Relaxed structures: Ca(111) on TaN-ended Ta2N(−12−11) (ε-Fe2N structure)

The metal film is strained to fit the substrate, and the learned potential PET-MAD placed it. DFT then relaxed the substrate's upper half and the film's two nearest planes, with the rest of the film rigid.

The strained film alone (32 Ca atoms), relaxed in r2SCAN+rVV10:
32
Lattice="7.2167 0 0 -2.8489 14.1494 0 0 0 31.4273" pbc="T T F"
Ca 2.046 4.872 16.245
Ca 5.66 4.89 16.341
Ca -0.22 8.332 16.262
Ca 3.399 8.316 16.302
Ca 1.486 1.236 16.449
Ca 5.093 1.247 16.374
Ca 0.69 11.903 16.362
Ca 4.295 11.918 16.374
Ca 2.943 3.083 19.392
Ca 6.549 3.053 19.419
Ca 0.972 6.616 19.394
Ca 4.583 6.618 19.443
Ca -0.97 10.154 19.4
Ca 2.637 10.169 19.412
Ca -2.318 13.669 19.549
Ca 1.287 13.688 19.516
Ca 2.174 1.038 22.658
Ca 5.783 1.038 22.658
Ca 0.56 4.575 22.658
Ca 4.169 4.575 22.658
Ca -1.054 8.112 22.658
Ca 2.554 8.112 22.658
Ca 0.94 11.65 22.658
Ca 4.548 11.65 22.658
Ca 0.434 2.217 25.861
Ca 4.042 2.217 25.861
Ca 2.428 5.754 25.861
Ca 6.036 5.754 25.861
Ca 0.813 9.291 25.861
Ca 4.422 9.291 25.861
Ca -0.801 12.829 25.861
Ca 2.807 12.829 25.861

The substrate's slab alone (24 N and 48 Ta atoms), relaxed in r2SCAN+rVV10:
72
Lattice="7.2167 0 0 -2.8489 14.1494 0 0 0 31.4273" pbc="T T F"
N 6.69 0.43 5.5
N 5.266 7.505 5.5
N -0.261 4.167 6.297
Ta -0.525 6.339 6.347
N 1.656 6.509 6.298
N -1.685 11.241 6.297
Ta -1.95 13.413 6.347
N 0.232 13.583 6.298
Ta 2.795 1.505 6.499
Ta 4.869 4.039 6.504
Ta 1.37 8.58 6.499
Ta 3.445 11.113 6.504
Ta -0.062 2.023 6.606
Ta 3.796 6.739 6.606
Ta -1.487 9.098 6.606
Ta 2.372 13.814 6.606
Ta 1.805 4.431 6.736
Ta 0.38 11.505 6.736
N 3.317 3.191 7.622
N 1.892 10.266 7.622
Ta 4.836 1.95 8.574
Ta -0.414 4.303 8.619
Ta 1.492 6.631 8.619
Ta 3.411 9.024 8.574
Ta -1.838 11.378 8.619
Ta 0.067 13.706 8.619
N -0.253 2.177 8.788
N 3.608 6.893 8.788
N -1.678 9.251 8.788
N 2.184 13.968 8.788
Ta 7.17 0.038 8.975
Ta 1.884 2.397 8.974
Ta 3.814 4.754 8.974
Ta 5.746 7.113 8.975
Ta 0.46 9.472 8.974
Ta 2.39 11.829 8.974
N 0.001 5.907 9.959
N -1.424 12.982 9.959
Ta -0.457 2.344 10.932
Ta 1.467 4.707 10.914
Ta 3.403 7.059 10.931
Ta -1.881 9.418 10.932
Ta 0.042 11.781 10.914
Ta 1.978 14.133 10.931
N 1.685 2.59 11.16
N 3.584 4.91 11.16
N 0.261 9.665 11.16
N 2.16 11.985 11.16
Ta 1.853 0.436 11.288
Ta 3.825 2.776 11.315
Ta 5.729 5.171 11.288
Ta 0.428 7.511 11.288
Ta 2.401 9.85 11.315
Ta 4.305 12.246 11.288
N 5.332 1.541 12.314
N 3.908 8.616 12.314
Ta 6.848 0.3 13.179
Ta 1.475 2.693 13.248
Ta 3.443 5.096 13.248
Ta 5.424 7.375 13.179
Ta 0.051 9.767 13.248
Ta 2.018 12.17 13.248
Ta 3.791 0.716 13.467
Ta 5.837 3.216 13.465
Ta 0.529 5.474 13.455
Ta 2.366 7.79 13.467
Ta 4.413 10.291 13.465
Ta -0.896 12.549 13.455
N 1.712 0.566 13.632
N 5.575 5.284 13.633
N 0.287 7.64 13.632
N 4.15 12.359 13.633

The strained film alone (32 Ca atoms), relaxed in r2SCAN+rVV10:
32
Lattice="7.2167 0 0 -2.8489 14.1494 0 0 0 31.4273" pbc="T T F"
Ca 1.103 0.949 15.86
Ca 4.711 0.949 15.86
Ca -0.512 4.486 15.86
Ca 3.097 4.486 15.86
Ca 1.482 8.023 15.86
Ca 5.091 8.023 15.86
Ca -0.132 11.561 15.86
Ca 3.476 11.561 15.86
Ca 2.722 2.484 18.996
Ca 6.33 2.484 18.996
Ca 1.108 6.021 18.996
Ca 4.716 6.021 18.996
Ca -0.507 9.559 18.996
Ca 3.102 9.559 18.996
Ca -2.121 13.096 18.996
Ca 1.487 13.096 18.996
Ca 2.484 0.475 22.206
Ca 6.092 0.475 22.206
Ca 0.869 4.013 22.206
Ca 4.478 4.013 22.206
Ca -0.745 7.55 22.206
Ca 2.863 7.55 22.206
Ca 1.249 11.087 22.206
Ca 4.857 11.087 22.206
Ca 0.743 1.654 25.409
Ca 4.351 1.654 25.409
Ca -0.872 5.192 25.409
Ca 2.737 5.192 25.409
Ca 1.122 8.729 25.409
Ca 4.731 8.729 25.409
Ca -0.492 12.266 25.409
Ca 3.116 12.266 25.409
